Relaxed surfaces of Zr3AlN (Cmcm)

Miller indices refer to the conventional cell with roughly a = 3.4 Å, b = 11.6 Å, c = 9.0 Å. A slab's termination, or an adsorbate's site, needn't be the most stable one. Unless it was free, the lattice is the bulk crystal's, which may come from another functional.

A (010) slab with H added as an adsorbate (Al8HN8Zr24), relaxed in r2SCAN with the first 26 atoms held:
41
Lattice="6.7392 0 0 0 8.9961 0 0 0 26.4803" pbc="T T F"
Al 0 2.249 6.376
Al 3.37 2.249 6.376
Zr 0 4.985 7.718
Zr 3.37 4.985 7.718
Zr 0 8.509 7.718
Zr 3.37 8.509 7.718
Zr 1.685 2.249 8.591
Zr 5.054 2.249 8.591
N 1.685 4.529 9.069
N 5.054 4.529 9.069
N 1.685 8.966 9.069
N 5.054 8.966 9.069
Zr 1.685 6.747 9.712
Zr 5.054 6.747 9.712
Zr 0 0.378 10.56
Zr 3.37 0.378 10.56
Zr 0 4.12 10.56
Zr 3.37 4.12 10.56
Al 1.685 2.249 11.972
Al 5.054 2.249 11.972
Al 0 6.747 12.008
Al 3.37 6.747 12.008
Zr 1.685 4.876 13.42
Zr 5.054 4.876 13.42
Zr 1.685 8.618 13.42
Zr 5.054 8.618 13.42
Zr 0 2.249 14.271
Zr 3.37 2.249 14.272
N 0 0.027 14.909
N 3.37 0.031 14.902
N 0 4.471 14.909
N 3.37 4.467 14.902
Zr 3.37 6.747 15.337
Zr 0 6.747 15.422
Zr 1.7 0.472 16.257
Zr 5.039 0.472 16.257
Zr 1.7 4.026 16.257
Zr 5.039 4.026 16.257
H 0 2.249 16.603
Al 1.766 6.747 17.605
Al 4.973 6.747 17.605

A (010) slab with H added as an adsorbate (Al8HN8Zr24), relaxed in r2SCAN with the first 26 atoms held:
41
Lattice="6.7392 0 0 0 8.9961 0 0 0 26.4803" pbc="T T F"
Al 0 2.249 6.376
Al 3.37 2.249 6.376
Zr 0 4.985 7.718
Zr 3.37 4.985 7.718
Zr 0 8.509 7.718
Zr 3.37 8.509 7.718
Zr 1.685 2.249 8.591
Zr 5.054 2.249 8.591
N 1.685 4.529 9.069
N 5.054 4.529 9.069
N 1.685 8.966 9.069
N 5.054 8.966 9.069
Zr 1.685 6.747 9.712
Zr 5.054 6.747 9.712
Zr 0 0.378 10.56
Zr 3.37 0.378 10.56
Zr 0 4.12 10.56
Zr 3.37 4.12 10.56
Al 1.685 2.249 11.972
Al 5.054 2.249 11.972
Al 0 6.747 12.008
Al 3.37 6.747 12.008
Zr 1.685 4.876 13.42
Zr 5.054 4.876 13.42
Zr 1.685 8.618 13.42
Zr 5.054 8.618 13.42
Zr 0.004 2.249 14.277
Zr 3.367 2.249 14.274
N 3.374 0.034 14.915
N 6.738 0.033 14.912
N 3.375 4.466 14.914
N 6.737 4.467 14.911
Zr 0.03 6.747 15.401
Zr 3.33 6.747 15.415
Zr 1.687 0.494 16.263
Zr 5.056 0.455 16.266
Zr 1.687 4.011 16.264
Zr 5.056 4.041 16.265
Al 5.053 6.74 17.56
Al 1.645 6.747 17.774
H 1.621 6.752 19.371

A (010) slab with H added as an adsorbate (Al8HN8Zr24), relaxed in r2SCAN with the first 26 atoms held:
41
Lattice="6.7392 0 0 0 8.9961 0 0 0 26.4803" pbc="T T F"
Al 0 2.249 6.376
Al 3.37 2.249 6.376
Zr 0 4.985 7.718
Zr 3.37 4.985 7.718
Zr 0 8.509 7.718
Zr 3.37 8.509 7.718
Zr 1.685 2.249 8.591
Zr 5.054 2.249 8.591
N 1.685 4.529 9.069
N 5.054 4.529 9.069
N 1.685 8.966 9.069
N 5.054 8.966 9.069
Zr 1.685 6.747 9.712
Zr 5.054 6.747 9.712
Zr 0 0.378 10.56
Zr 3.37 0.378 10.56
Zr 0 4.12 10.56
Zr 3.37 4.12 10.56
Al 1.685 2.249 11.972
Al 5.054 2.249 11.972
Al 0 6.747 12.008
Al 3.37 6.747 12.008
Zr 1.685 4.876 13.42
Zr 5.054 4.876 13.42
Zr 1.685 8.618 13.42
Zr 5.054 8.618 13.42
Zr 0.008 2.249 14.246
Zr 3.361 2.249 14.246
N 3.38 0.037 14.916
N 6.729 0.037 14.916
N 3.38 4.461 14.916
N 6.729 4.461 14.916
Zr 3.379 6.747 15.39
Zr 6.73 6.747 15.39
Zr 1.685 0.483 16.247
Zr 1.685 4.015 16.247
Zr 5.054 0.597 16.308
Zr 5.054 3.901 16.308
H 5.054 2.249 17.555
Al 1.685 6.747 17.585
Al 5.054 6.747 17.597
